Relaxed structures from a DFT study of these cases:
- butanethiol adsorbed on α-cristobalite SiO2(101) with 4.9 NH2 per nm²
- the reaction NH2* + BuSH → SBu* + NH3 (BuSH = butanethiol) on α-cristobalite SiO2(101) with 4.9 NH2 per nm²
- the reaction BuSH → SBu* + H* (by S-H scission, opening one of the surface's Si-O bonds; BuSH = butanethiol) on α-cristobalite SiO2(101) with 4.9 NH2 per nm²

They can include metastable forms and reference structures, such as a clean host or a free molecule. Learned potentials proposed many of the starting structures, and made any amorphous part.

A slab (C4H34N8O56SSi32), relaxed in r2SCAN+rVV10 with the first 40 atoms held:
135
Lattice="12.8567 0 0 -2.0524 12.6918 0 0 0 30" pbc="T T F"
H 7.08 2.814 6
H 3.353 5.987 6
H -0.375 9.16 6
H 8.755 12.333 6
H 1.73 0.184 6.474
H 10.859 3.357 6.474
H 7.132 6.53 6.474
H 3.405 9.703 6.474
O 5.86 1.102 7.332
O 2.133 4.275 7.332
O 11.262 7.448 7.332
O 7.535 10.621 7.332
Si 6.589 2.542 7.355
Si 2.862 5.715 7.355
Si -0.866 8.888 7.355
Si 8.264 12.061 7.355
Si 2.254 0.294 7.843
O 9.266 0.518 7.774
Si 11.383 3.467 7.843
O 5.539 3.691 7.774
Si 7.656 6.64 7.843
O 1.812 6.864 7.774
Si 3.929 9.813 7.843
O 10.942 10.037 7.774
O 0 2.816 7.898
O 9.129 5.989 7.898
O 5.402 9.162 7.898
O 1.675 12.335 7.898
Si 5.232 0.017 8.345
O 2.383 1.84 8.29
Si 1.505 3.19 8.345
O 11.512 5.013 8.29
Si 10.634 6.363 8.345
O 7.785 8.186 8.29
Si 6.907 9.536 8.345
O 4.058 11.358 8.29
O 7.806 2.577 8.414
O 4.078 5.75 8.414
O 0.351 8.923 8.414
O 9.48 12.096 8.414
Si 5.376 4.892 8.849
Si 9.104 1.721 8.85
O 10.409 2.673 8.865
O 6.679 5.847 8.866
Si 1.647 8.065 8.851
O 2.954 9.016 8.866
Si 10.778 11.238 8.852
O -0.774 12.191 8.865
O 5.271 0.645 9.828
O 1.543 3.82 9.828
O 10.668 7.011 9.82
O 6.941 10.158 9.832
O 5.175 4.316 10.345
O 1.424 7.503 10.349
O 8.902 1.159 10.351
O 10.577 10.671 10.352
Si 4.662 0.429 11.301
O 0.152 2.175 11.326
Si 0.938 3.59 11.302
O 9.293 5.347 11.301
Si 10.065 6.768 11.292
Si 6.336 9.943 11.307
O 1.849 11.693 11.348
O 5.532 8.539 11.353
O 3.641 1.632 11.629
O -0.082 4.794 11.638
O 9.04 7.965 11.65
O 5.338 11.164 11.645
Si 5.744 4.486 11.848
Si 9.468 1.339 11.856
O 3.472 7.009 11.94
Si 1.998 7.66 11.852
Si -1.713 10.844 11.857
O 10.934 0.682 11.987
O 7.217 3.843 11.977
O -0.238 10.201 11.98
O 9.583 2.891 12.296
O 5.857 6.046 12.271
O 2.123 9.211 12.306
O -1.609 12.395 12.298
O 5.857 0.471 12.394
Si 12.458 1.085 12.39
O 2.128 3.606 12.397
Si 8.736 4.274 12.382
O 11.259 6.784 12.38
Si 4.986 7.404 12.368
O 7.53 9.957 12.398
Si 1.282 10.596 12.395
Si 3.44 2.744 12.803
Si -0.293 5.914 12.797
Si 8.846 9.096 12.802
Si 5.109 12.29 12.796
O 8.464 0.564 12.867
O 4.751 3.704 12.86
O 1.014 6.875 12.872
O 10.151 10.054 12.867
N 8.929 4.959 13.93
N -0.186 1.738 13.95
H 8.802 5.965 14.008
N 5.159 8.003 13.966
N 1.492 11.242 13.963
H -0.395 2.723 14.089
H 4.686 8.879 14.149
H 1.308 12.235 14.088
N 3.216 2.003 14.313
H 6.701 2.337 14.309
N -0.556 5.174 14.308
N 8.604 8.372 14.324
N 4.807 11.652 14.341
H 3.848 11.376 14.525
H 11.328 5.079 14.583
H 7.641 8.264 14.617
H 12.338 1.198 14.736
H 2.266 1.939 14.654
H 8.424 4.501 14.682
H 4.946 7.349 14.708
H 1.111 10.724 14.742
H 5.481 11.043 14.777
H 8.277 12.404 14.93
H 3.898 2.136 15.046
H 9.414 2.057 14.96
H 0.036 5.407 15.088
H 9.205 8.619 15.094
S 6.594 2.789 15.571
H 7.557 0.651 15.969
C 9.254 2.017 16.043
C 8.164 12.338 16.016
H 7.218 11.829 16.212
C 7.804 1.651 16.325
H 9.45 3.024 16.424
H 8.962 11.702 16.405
H 11.249 1.455 16.581
C 10.243 1.029 16.662
H 7.599 1.692 17.398
H 10.048 0.94 17.737

A slab (C4H34N8O56SSi32), relaxed in r2SCAN+rVV10 with the first 40 atoms held:
135
Lattice="12.8567 0 0 -2.0524 12.6918 0 0 0 30" pbc="T T F"
H 7.08 2.814 6
H 3.353 5.987 6
H -0.375 9.16 6
H 8.755 12.333 6
H 1.73 0.184 6.474
H 10.859 3.357 6.474
H 7.132 6.53 6.474
H 3.405 9.703 6.474
O 5.86 1.102 7.332
O 2.133 4.275 7.332
O 11.262 7.448 7.332
O 7.535 10.621 7.332
Si 6.589 2.542 7.355
Si 2.862 5.715 7.355
Si -0.866 8.888 7.355
Si 8.264 12.061 7.355
Si 2.254 0.294 7.843
O 9.266 0.518 7.774
Si 11.383 3.467 7.843
O 5.539 3.691 7.774
Si 7.656 6.64 7.843
O 1.812 6.864 7.774
Si 3.929 9.813 7.843
O 10.942 10.037 7.774
O 0 2.816 7.898
O 9.129 5.989 7.898
O 5.402 9.162 7.898
O 1.675 12.335 7.898
Si 5.232 0.017 8.345
O 2.383 1.84 8.29
Si 1.505 3.19 8.345
O 11.512 5.013 8.29
Si 10.634 6.363 8.345
O 7.785 8.186 8.29
Si 6.907 9.536 8.345
O 4.058 11.358 8.29
O 7.806 2.577 8.414
O 4.078 5.75 8.414
O 0.351 8.923 8.414
O 9.48 12.096 8.414
Si 9.105 1.721 8.848
O 10.409 2.674 8.866
Si 5.375 4.892 8.852
O 6.681 5.845 8.866
Si 1.648 8.065 8.853
O 2.954 9.018 8.865
Si 10.778 11.238 8.852
O -0.774 12.192 8.865
O 5.265 0.649 9.828
O 1.535 3.824 9.825
O 10.661 7.006 9.823
O 6.951 10.169 9.823
O 8.906 1.159 10.351
O 5.171 4.327 10.352
O 1.443 7.5 10.353
O 10.572 10.67 10.351
Si 4.658 0.419 11.301
O 0.152 2.179 11.335
Si 0.933 3.595 11.299
O 9.293 5.341 11.316
Si 10.06 6.768 11.296
O 5.558 8.525 11.327
Si 6.338 9.942 11.292
O 1.824 11.695 11.331
O 3.642 1.625 11.646
O -0.09 4.796 11.641
O 5.317 11.15 11.611
O 9.028 7.958 11.655
Si 9.464 1.329 11.857
Si 5.731 4.501 11.86
Si 2.005 7.672 11.861
Si -1.721 10.842 11.859
O 10.935 0.688 12.009
O 7.204 3.855 11.989
O 3.48 7.029 11.981
O -0.249 10.195 11.983
O 9.558 2.876 12.318
O 5.844 6.054 12.297
O 2.114 9.224 12.302
O -1.61 12.395 12.293
O 5.853 0.433 12.392
Si 12.465 1.087 12.402
O 2.133 3.619 12.38
Si 8.725 4.267 12.385
O 11.258 6.789 12.379
Si 5 7.435 12.386
O 7.531 9.972 12.382
Si 1.269 10.604 12.392
Si 3.437 2.751 12.799
Si -0.292 5.922 12.795
Si 8.835 9.097 12.8
Si 5.106 12.251 12.786
O 8.47 0.522 12.856
O 4.742 3.714 12.874
O 1.013 6.882 12.871
O 10.139 10.057 12.867
N 8.933 4.945 13.938
N 5.216 8.093 13.946
N -0.162 1.729 13.965
H 8.795 5.948 14.041
N 1.479 11.263 13.952
H -0.335 2.721 14.104
H 5.018 9.083 14.069
H 1.299 12.255 14.077
N 3.193 2.013 14.316
N -0.544 5.179 14.311
N 8.588 8.368 14.322
N 4.874 11.497 14.291
H 7.853 12.575 14.52
H 2.219 1.889 14.573
H 11.337 5.075 14.567
H 7.61 8.25 14.568
H 3.92 11.433 14.622
H 12.331 1.189 14.742
H 8.503 4.467 14.716
H 4.864 7.57 14.735
H 1.113 10.745 14.738
H 8.023 1.739 15.05
H 5.546 11.619 15.034
H 3.743 2.33 15.099
H 0.007 5.49 15.095
H 9.111 8.729 15.106
H 6.266 3.48 15.283
S 8.174 12.436 15.821
H 10.304 2.156 15.876
C 8.209 1.69 16.128
C 9.682 1.4 16.363
C 6.34 3.375 16.369
H 7.605 0.859 16.504
H 8.455 3.792 16.555
H 5.628 2.602 16.672
C 7.752 2.986 16.792
H 6.025 4.316 16.822
H 9.917 1.421 17.431
H 7.798 2.874 17.881

A slab (C4H34N8O56SSi32), relaxed in r2SCAN+rVV10 with the first 40 atoms held:
135
Lattice="12.8567 0 0 -2.0524 12.6918 0 0 0 30" pbc="T T F"
H 7.08 2.814 6
H 3.353 5.987 6
H -0.375 9.16 6
H 8.755 12.333 6
H 1.73 0.184 6.474
H 10.859 3.357 6.474
H 7.132 6.53 6.474
H 3.405 9.703 6.474
O 5.86 1.102 7.332
O 2.133 4.275 7.332
O 11.262 7.448 7.332
O 7.535 10.621 7.332
Si 6.589 2.542 7.355
Si 2.862 5.715 7.355
Si -0.866 8.888 7.355
Si 8.264 12.061 7.355
Si 2.254 0.294 7.843
O 9.266 0.518 7.774
Si 11.383 3.467 7.843
O 5.539 3.691 7.774
Si 7.656 6.64 7.843
O 1.812 6.864 7.774
Si 3.929 9.813 7.843
O 10.942 10.037 7.774
O 0 2.816 7.898
O 9.129 5.989 7.898
O 5.402 9.162 7.898
O 1.675 12.335 7.898
Si 5.232 0.017 8.345
O 2.383 1.84 8.29
Si 1.505 3.19 8.345
O 11.512 5.013 8.29
Si 10.634 6.363 8.345
O 7.785 8.186 8.29
Si 6.907 9.536 8.345
O 4.058 11.358 8.29
O 7.806 2.577 8.414
O 4.078 5.75 8.414
O 0.351 8.923 8.414
O 9.48 12.096 8.414
Si 9.104 1.721 8.849
O 10.409 2.674 8.865
Si 5.376 4.892 8.851
O 6.679 5.848 8.866
Si 1.647 8.065 8.851
O 2.954 9.017 8.866
Si 10.779 11.238 8.852
O -0.773 12.192 8.865
O 5.268 0.648 9.827
O 1.545 3.827 9.824
O 10.663 7.002 9.824
O 6.935 10.162 9.831
O 8.904 1.151 10.345
O 5.18 4.315 10.347
O 1.427 7.502 10.349
O 10.581 10.673 10.353
Si 4.664 0.425 11.301
O 0.169 2.17 11.318
Si 0.943 3.59 11.298
O 9.294 5.344 11.326
Si 10.067 6.764 11.299
O 5.548 8.522 11.346
Si 6.337 9.935 11.308
O 1.857 11.686 11.347
O 3.636 1.62 11.636
O -0.084 4.787 11.641
O 9.045 7.964 11.653
O 5.321 11.137 11.663
Si 9.48 1.326 11.846
Si 5.749 4.478 11.852
O 3.478 7.006 11.938
Si 2.004 7.657 11.851
Si -1.707 10.844 11.859
O 10.949 0.674 11.969
O 7.222 3.835 11.982
O -0.233 10.199 11.982
O 9.59 2.876 12.29
O 5.859 6.035 12.283
O 2.128 9.206 12.308
O -1.598 12.395 12.303
O 5.866 0.471 12.386
Si 12.467 1.085 12.384
O 2.136 3.612 12.388
Si 8.742 4.255 12.392
O 11.268 6.786 12.38
Si 4.993 7.397 12.368
O 7.534 9.956 12.394
Si 1.288 10.592 12.396
O 8.483 0.536 12.85
Si 3.44 2.74 12.803
Si -0.287 5.911 12.798
Si 8.85 9.096 12.802
Si 5.112 12.286 12.796
O 4.756 3.692 12.861
O 1.022 6.868 12.871
O 10.154 10.056 12.868
N -0.189 1.751 13.94
N 8.943 4.91 13.954
N 5.167 8.008 13.961
N 1.501 11.24 13.963
H -0.375 2.744 14.06
H 8.793 5.91 14.056
H 4.719 8.901 14.133
H 1.32 12.234 14.088
N 3.21 2.003 14.316
N -0.546 5.171 14.31
N 8.607 8.378 14.327
N 4.81 11.695 14.359
H 6.525 2.228 14.472
H 3.861 11.386 14.541
H 2.249 1.922 14.627
H 11.337 5.059 14.575
H 7.643 8.259 14.615
H 12.301 1.236 14.726
H 8.468 4.419 14.705
H 4.933 7.369 14.709
H 1.114 10.725 14.741
H 5.501 11.139 14.839
H 3.849 2.223 15.068
H 0.027 5.436 15.094
H 9.204 8.628 15.098
H 8.798 1.101 15.162
H 8.724 12.247 15.459
S 6.487 2.857 15.661
C 8.754 1.304 16.235
H 9.347 2.208 16.412
H 6.724 0.636 16.514
C 8.716 12.486 16.527
C 7.307 1.55 16.629
H 11.438 0.642 16.695
H 6.659 11.941 16.856
C 9.356 0.124 16.993
H 9.13 11.63 17.063
H 7.227 1.878 17.669
H 9.357 0.334 18.069

A slab (C4H34N8O56SSi32), relaxed in r2SCAN+rVV10 with the first 40 atoms held:
135
Lattice="12.8567 0 0 -2.0524 12.6918 0 0 0 30" pbc="T T F"
H 7.08 2.814 6
H 3.353 5.987 6
H -0.375 9.16 6
H 8.755 12.333 6
H 1.73 0.184 6.474
H 10.859 3.357 6.474
H 7.132 6.53 6.474
H 3.405 9.703 6.474
O 5.86 1.102 7.332
O 2.133 4.275 7.332
O 11.262 7.448 7.332
O 7.535 10.621 7.332
Si 6.589 2.542 7.355
Si 2.862 5.715 7.355
Si -0.866 8.888 7.355
Si 8.264 12.061 7.355
Si 2.254 0.294 7.843
O 9.266 0.518 7.774
Si 11.383 3.467 7.843
O 5.539 3.691 7.774
Si 7.656 6.64 7.843
O 1.812 6.864 7.774
Si 3.929 9.813 7.843
O 10.942 10.037 7.774
O 0 2.816 7.898
O 9.129 5.989 7.898
O 5.402 9.162 7.898
O 1.675 12.335 7.898
Si 5.232 0.017 8.345
O 2.383 1.84 8.29
Si 1.505 3.19 8.345
O 11.512 5.013 8.29
Si 10.634 6.363 8.345
O 7.785 8.186 8.29
Si 6.907 9.536 8.345
O 4.058 11.358 8.29
O 7.806 2.577 8.414
O 4.078 5.75 8.414
O 0.351 8.923 8.414
O 9.48 12.096 8.414
Si 9.104 1.719 8.849
O 10.408 2.672 8.867
Si 5.377 4.893 8.852
O 6.68 5.848 8.865
Si 1.648 8.065 8.852
O 2.953 9.019 8.865
Si 10.778 11.238 8.853
O -0.774 12.192 8.865
O 5.266 0.657 9.822
O 1.537 3.827 9.823
O 10.664 7.002 9.823
O 6.933 10.173 9.825
O 8.897 1.146 10.346
O 5.189 4.329 10.356
O 1.447 7.499 10.352
O 10.577 10.675 10.355
Si 4.663 0.426 11.295
O 0.158 2.18 11.333
Si 0.933 3.6 11.296
O 9.266 5.359 11.313
Si 10.059 6.771 11.296
O 5.564 8.523 11.34
Si 6.339 9.942 11.303
O 1.841 11.696 11.33
O 3.632 1.621 11.635
O -0.091 4.799 11.635
O 9.04 7.974 11.643
O 5.313 11.14 11.655
Si 9.471 1.326 11.846
Si 5.744 4.501 11.866
Si 2.009 7.67 11.86
Si -1.715 10.846 11.862
O 10.94 0.676 11.977
O 7.218 3.864 12.02
O 3.483 7.027 11.987
O -0.24 10.206 11.984
O 9.583 2.877 12.281
O 5.84 6.05 12.319
O 2.121 9.223 12.298
O -1.605 12.399 12.302
O 5.867 0.461 12.373
Si 12.458 1.087 12.39
O 2.136 3.628 12.373
Si 8.752 4.265 12.392
O 11.26 6.79 12.377
Si 5 7.435 12.399
O 7.542 9.974 12.38
Si 1.282 10.605 12.389
Si 3.434 2.749 12.787
Si -0.291 5.924 12.793
Si 8.844 9.1 12.799
Si 5.111 12.275 12.799
O 8.473 0.548 12.868
O 4.745 3.701 12.865
O 1.014 6.884 12.869
O 10.151 10.058 12.874
N 9.03 4.895 13.944
N 1.504 11.261 13.949
N -0.193 1.745 13.951
N 5.211 8.094 13.959
H -0.371 2.738 14.077
H 5.048 9.09 14.085
H 1.32 12.253 14.081
H 8.801 5.861 14.154
N 3.18 2.001 14.3
N -0.527 5.176 14.306
N 8.592 8.359 14.315
N 4.866 11.562 14.327
H 2.199 1.877 14.536
H 6.687 3.023 14.586
H 11.356 5.062 14.568
H 7.614 8.244 14.564
H 3.889 11.426 14.568
H 12.302 1.229 14.741
H 8.932 4.286 14.747
H 1.154 10.738 14.739
H 8.572 1.473 14.849
H 4.847 7.584 14.751
H 3.695 2.353 15.092
H 0.032 5.476 15.089
H 9.128 8.69 15.102
H 5.386 11.918 15.116
H 5.014 4.85 15.172
C 6.722 2.781 15.649
H 5.964 2.019 15.848
S 8.373 2.085 16.032
C 5.133 4.669 16.245
H 7.277 4.754 16.277
H 4.335 3.974 16.531
C 6.491 4.023 16.496
H 5.744 6.688 16.739
H 3.995 6.429 16.832
C 4.968 5.97 17.019
H 6.59 3.772 17.558
H 5.053 5.804 18.096

A slab (C4H34N8O56SSi32), relaxed in r2SCAN+rVV10 with the first 40 atoms held:
135
Lattice="12.8567 0 0 -2.0524 12.6918 0 0 0 30" pbc="T T F"
H 7.08 2.814 6
H 3.353 5.987 6
H -0.375 9.16 6
H 8.755 12.333 6
H 1.73 0.184 6.474
H 10.859 3.357 6.474
H 7.132 6.53 6.474
H 3.405 9.703 6.474
O 5.86 1.102 7.332
O 2.133 4.275 7.332
O 11.262 7.448 7.332
O 7.535 10.621 7.332
Si 6.589 2.542 7.355
Si 2.862 5.715 7.355
Si -0.866 8.888 7.355
Si 8.264 12.061 7.355
Si 2.254 0.294 7.843
O 9.266 0.518 7.774
Si 11.383 3.467 7.843
O 5.539 3.691 7.774
Si 7.656 6.64 7.843
O 1.812 6.864 7.774
Si 3.929 9.813 7.843
O 10.942 10.037 7.774
O 0 2.816 7.898
O 9.129 5.989 7.898
O 5.402 9.162 7.898
O 1.675 12.335 7.898
Si 5.232 0.017 8.345
O 2.383 1.84 8.29
Si 1.505 3.19 8.345
O 11.512 5.013 8.29
Si 10.634 6.363 8.345
O 7.785 8.186 8.29
Si 6.907 9.536 8.345
O 4.058 11.358 8.29
O 7.806 2.577 8.414
O 4.078 5.75 8.414
O 0.351 8.923 8.414
O 9.48 12.096 8.414
Si 9.103 1.719 8.849
O 10.408 2.672 8.867
Si 5.377 4.893 8.852
O 6.68 5.847 8.865
Si 1.648 8.065 8.852
O 2.953 9.019 8.865
Si 10.778 11.238 8.852
O -0.774 12.192 8.865
O 5.267 0.657 9.822
O 1.537 3.828 9.823
O 10.665 7.003 9.823
O 6.932 10.172 9.826
O 8.897 1.147 10.347
O 5.187 4.329 10.355
O 1.445 7.498 10.351
O 10.577 10.674 10.354
Si 4.665 0.425 11.296
O 0.16 2.18 11.334
Si 0.934 3.6 11.296
O 9.267 5.358 11.311
Si 10.06 6.77 11.296
O 5.562 8.524 11.343
Si 6.34 9.942 11.305
O 1.845 11.695 11.332
O 3.633 1.62 11.635
O -0.091 4.798 11.637
O 9.042 7.974 11.643
O 5.317 11.142 11.657
Si 9.473 1.327 11.846
Si 5.745 4.5 11.864
Si 2.009 7.668 11.859
Si -1.713 10.845 11.86
O 10.941 0.677 11.975
O 7.218 3.862 12.015
O 3.483 7.024 11.982
O -0.237 10.205 11.981
O 9.585 2.879 12.282
O 5.842 6.05 12.317
O 2.124 9.221 12.298
O -1.604 12.398 12.301
O 5.869 0.463 12.374
Si 12.46 1.085 12.389
O 2.138 3.629 12.373
Si 8.751 4.266 12.391
O 11.26 6.789 12.377
Si 4.999 7.433 12.398
O 7.542 9.971 12.383
Si 1.284 10.603 12.389
Si 3.435 2.748 12.787
Si -0.291 5.923 12.794
Si 8.846 9.099 12.799
Si 5.113 12.277 12.8
O 8.475 0.55 12.869
O 4.747 3.7 12.865
O 1.015 6.883 12.869
O 10.154 10.056 12.872
N 9.024 4.9 13.942
N -0.192 1.74 13.952
N 5.203 8.087 13.962
N 1.505 11.257 13.95
H -0.38 2.731 14.081
H 8.788 5.866 14.145
H 5.028 9.08 14.091
H 1.316 12.248 14.084
N 3.182 2.002 14.301
N -0.53 5.179 14.309
N 8.594 8.362 14.316
N 4.866 11.566 14.329
H 2.201 1.879 14.538
H 6.615 2.948 14.608
H 11.355 5.072 14.577
H 7.62 8.264 14.583
H 3.889 11.438 14.575
H 12.311 1.218 14.741
H 8.914 4.293 14.746
H 4.84 7.568 14.748
H 1.158 10.731 14.739
H 8.57 1.495 14.849
H 3.697 2.357 15.091
H 0.041 5.465 15.088
H 9.159 8.657 15.096
H 5.396 11.909 15.116
H 4.856 4.714 15.226
C 6.691 2.746 15.677
H 5.963 1.971 15.929
S 8.373 2.109 16.031
H 7.18 4.77 16.191
C 5.045 4.575 16.296
C 6.449 4.011 16.487
H 4.306 3.848 16.652
H 5.584 6.633 16.707
H 3.853 6.302 16.871
C 4.851 5.892 17.037
H 6.623 3.81 17.551
H 4.983 5.764 18.114

A slab (C4H34N8O56SSi32), relaxed in r2SCAN+rVV10 with the first 40 atoms held:
135
Lattice="12.8567 0 0 -2.0524 12.6918 0 0 0 30" pbc="T T F"
H 7.08 2.814 6
H 3.353 5.987 6
H -0.375 9.16 6
H 8.755 12.333 6
H 1.73 0.184 6.474
H 10.859 3.357 6.474
H 7.132 6.53 6.474
H 3.405 9.703 6.474
O 5.86 1.102 7.332
O 2.133 4.275 7.332
O 11.262 7.448 7.332
O 7.535 10.621 7.332
Si 6.589 2.542 7.355
Si 2.862 5.715 7.355
Si -0.866 8.888 7.355
Si 8.264 12.061 7.355
Si 2.254 0.294 7.843
O 9.266 0.518 7.774
Si 11.383 3.467 7.843
O 5.539 3.691 7.774
Si 7.656 6.64 7.843
O 1.812 6.864 7.774
Si 3.929 9.813 7.843
O 10.942 10.037 7.774
O 0 2.816 7.898
O 9.129 5.989 7.898
O 5.402 9.162 7.898
O 1.675 12.335 7.898
Si 5.232 0.017 8.345
O 2.383 1.84 8.29
Si 1.505 3.19 8.345
O 11.512 5.013 8.29
Si 10.634 6.363 8.345
O 7.785 8.186 8.29
Si 6.907 9.536 8.345
O 4.058 11.358 8.29
O 7.806 2.577 8.414
O 4.078 5.75 8.414
O 0.351 8.923 8.414
O 9.48 12.096 8.414
Si 9.104 1.719 8.852
O 10.409 2.673 8.866
Si 5.376 4.893 8.85
O 6.681 5.846 8.865
Si 1.649 8.065 8.852
O 2.953 9.019 8.865
Si 10.777 11.238 8.853
O -0.774 12.191 8.865
O 5.271 0.649 9.825
O 1.538 3.824 9.826
O 10.668 7 9.824
O 6.934 10.174 9.824
O 8.901 1.156 10.353
O 5.172 4.33 10.351
O 1.449 7.495 10.35
O 10.57 10.677 10.354
Si 4.657 0.421 11.293
O 0.155 2.177 11.332
Si 0.925 3.598 11.296
O 9.278 5.353 11.32
Si 10.06 6.77 11.296
O 5.558 8.519 11.329
Si 6.33 9.942 11.298
O 1.821 11.698 11.329
O 3.635 1.629 11.616
O -0.095 4.799 11.635
O 9.038 7.972 11.635
O 5.308 11.143 11.646
Si 9.459 1.332 11.862
Si 5.734 4.503 11.857
Si 2.006 7.668 11.859
Si -1.726 10.845 11.863
O 10.931 0.688 11.994
O 7.205 3.856 11.992
O 3.478 7.023 12
O -0.252 10.201 11.982
O 9.568 2.885 12.3
O 5.836 6.051 12.308
O 2.112 9.222 12.294
O -1.617 12.397 12.307
O 5.848 0.447 12.386
Si 12.453 1.089 12.395
O 2.124 3.622 12.386
Si 8.727 4.268 12.388
O 11.253 6.788 12.385
Si 5 7.44 12.401
O 7.528 9.965 12.382
Si 1.269 10.601 12.385
Si 3.429 2.744 12.777
Si -0.298 5.919 12.799
Si 8.833 9.094 12.794
Si 5.106 12.274 12.797
O 8.46 0.547 12.87
O 4.735 3.703 12.858
O 1.013 6.876 12.866
O 10.138 10.055 12.872
N 8.942 4.934 13.943
N 1.487 11.253 13.949
N -0.184 1.753 13.954
N 5.208 8.104 13.958
H -0.369 2.747 14.071
H 8.769 5.93 14.062
H 5.075 9.108 14.052
H 1.26 12.235 14.079
N 3.166 2.01 14.289
N -0.531 5.175 14.312
N 8.58 8.344 14.305
N 4.863 11.544 14.317
H 2.753 5.467 14.481
H 2.203 1.918 14.59
H 11.359 5.085 14.602
H 7.605 8.232 14.565
H 3.895 11.414 14.587
H 12.295 1.242 14.739
H 8.568 4.423 14.729
H 4.72 7.63 14.712
H 1.151 10.713 14.733
H 3.813 2.127 15.051
H 4.979 4.274 15.137
H 0.077 5.438 15.075
H 9.141 8.634 15.089
H 5.435 11.826 15.097
H 6.885 2.671 15.364
S 2.722 6.088 15.675
C 4.961 4.478 16.211
C 6.93 2.899 16.433
H 5.58 5.368 16.364
H 7.644 3.713 16.58
H 2.914 3.871 16.57
C 3.531 4.77 16.638
H 7.326 2.02 16.945
H 4.879 2.43 16.884
C 5.557 3.29 16.963
H 3.49 5.115 17.674
H 5.618 3.518 18.032

A slab (H24N8O56Si32), relaxed in r2SCAN+rVV10 with the first 40 atoms held:
120
Lattice="12.8567 0 0 -2.0524 12.6918 0 0 0 30" pbc="T T F"
H 7.08 2.814 6
H 3.353 5.987 6
H -0.375 9.16 6
H 8.755 12.333 6
H 1.73 0.184 6.474
H 10.859 3.357 6.474
H 7.132 6.53 6.474
H 3.405 9.703 6.474
O 5.86 1.102 7.332
O 2.133 4.275 7.332
O 11.262 7.448 7.332
O 7.535 10.621 7.332
Si 6.589 2.542 7.355
Si 2.862 5.715 7.355
Si -0.866 8.888 7.355
Si 8.264 12.061 7.355
Si 2.254 0.294 7.843
O 9.266 0.518 7.774
Si 11.383 3.467 7.843
O 5.539 3.691 7.774
Si 7.656 6.64 7.843
O 1.812 6.864 7.774
Si 3.929 9.813 7.843
O 10.942 10.037 7.774
O 0 2.816 7.898
O 9.129 5.989 7.898
O 5.402 9.162 7.898
O 1.675 12.335 7.898
Si 5.232 0.017 8.345
O 2.383 1.84 8.29
Si 1.505 3.19 8.345
O 11.512 5.013 8.29
Si 10.634 6.363 8.345
O 7.785 8.186 8.29
Si 6.907 9.536 8.345
O 4.058 11.358 8.29
O 7.806 2.577 8.414
O 4.078 5.75 8.414
O 0.351 8.923 8.414
O 9.48 12.096 8.414
Si 9.103 1.719 8.852
O 10.408 2.672 8.866
Si 5.376 4.892 8.852
O 6.681 5.846 8.866
Si 1.649 8.065 8.852
O 2.954 9.018 8.866
Si 10.778 11.238 8.852
O -0.774 12.192 8.866
O 5.265 0.654 9.824
O 1.539 3.828 9.823
O 10.669 7 9.824
O 6.942 10.173 9.824
O 8.899 1.155 10.353
O 5.172 4.327 10.353
O 1.445 7.501 10.353
O 10.574 10.674 10.353
Si 4.662 0.425 11.298
O 0.158 2.18 11.329
Si 0.936 3.599 11.296
O 9.285 5.354 11.329
Si 10.064 6.772 11.296
O 5.557 8.528 11.33
Si 6.337 9.945 11.297
O 1.832 11.698 11.33
O 3.639 1.626 11.64
O -0.088 4.799 11.637
O 9.042 7.974 11.636
O 5.317 11.149 11.636
Si 9.464 1.328 11.86
Si 5.736 4.5 11.859
Si 2.008 7.672 11.86
Si -1.719 10.846 11.86
O 10.937 0.685 11.984
O 7.209 3.857 11.984
O 3.482 7.029 11.984
O -0.245 10.203 11.984
O 9.573 2.881 12.3
O 5.845 6.054 12.298
O 2.117 9.225 12.301
O -1.609 12.399 12.301
O 5.86 0.449 12.381
Si 12.458 1.089 12.388
O 2.134 3.623 12.379
Si 8.73 4.262 12.387
O 11.261 6.794 12.381
Si 5.002 7.435 12.387
O 7.535 9.968 12.381
Si 1.275 10.607 12.388
Si 3.439 2.753 12.793
Si -0.29 5.924 12.792
Si 8.84 9.098 12.792
Si 5.114 12.272 12.793
O 8.472 0.54 12.872
O 4.744 3.713 12.872
O 1.016 6.883 12.871
O 10.145 10.058 12.872
N -0.181 1.748 13.949
N 8.945 4.922 13.948
N 5.219 8.092 13.949
N 1.491 11.265 13.95
H -0.368 2.74 14.072
H 8.761 5.915 14.071
H 5.029 9.083 14.073
H 1.309 12.258 14.073
N 3.186 2.007 14.307
N -0.543 5.178 14.306
N 8.587 8.351 14.305
N 4.859 11.526 14.305
H 2.209 1.903 14.563
H 11.338 5.08 14.569
H 7.611 8.25 14.565
H 3.884 11.429 14.571
H 12.313 1.229 14.735
H 8.579 4.405 14.735
H 4.855 7.571 14.734
H 1.121 10.749 14.735
H 3.74 2.308 15.093
H 0.023 5.465 15.088
H 9.149 8.639 15.09
H 5.43 11.8 15.088
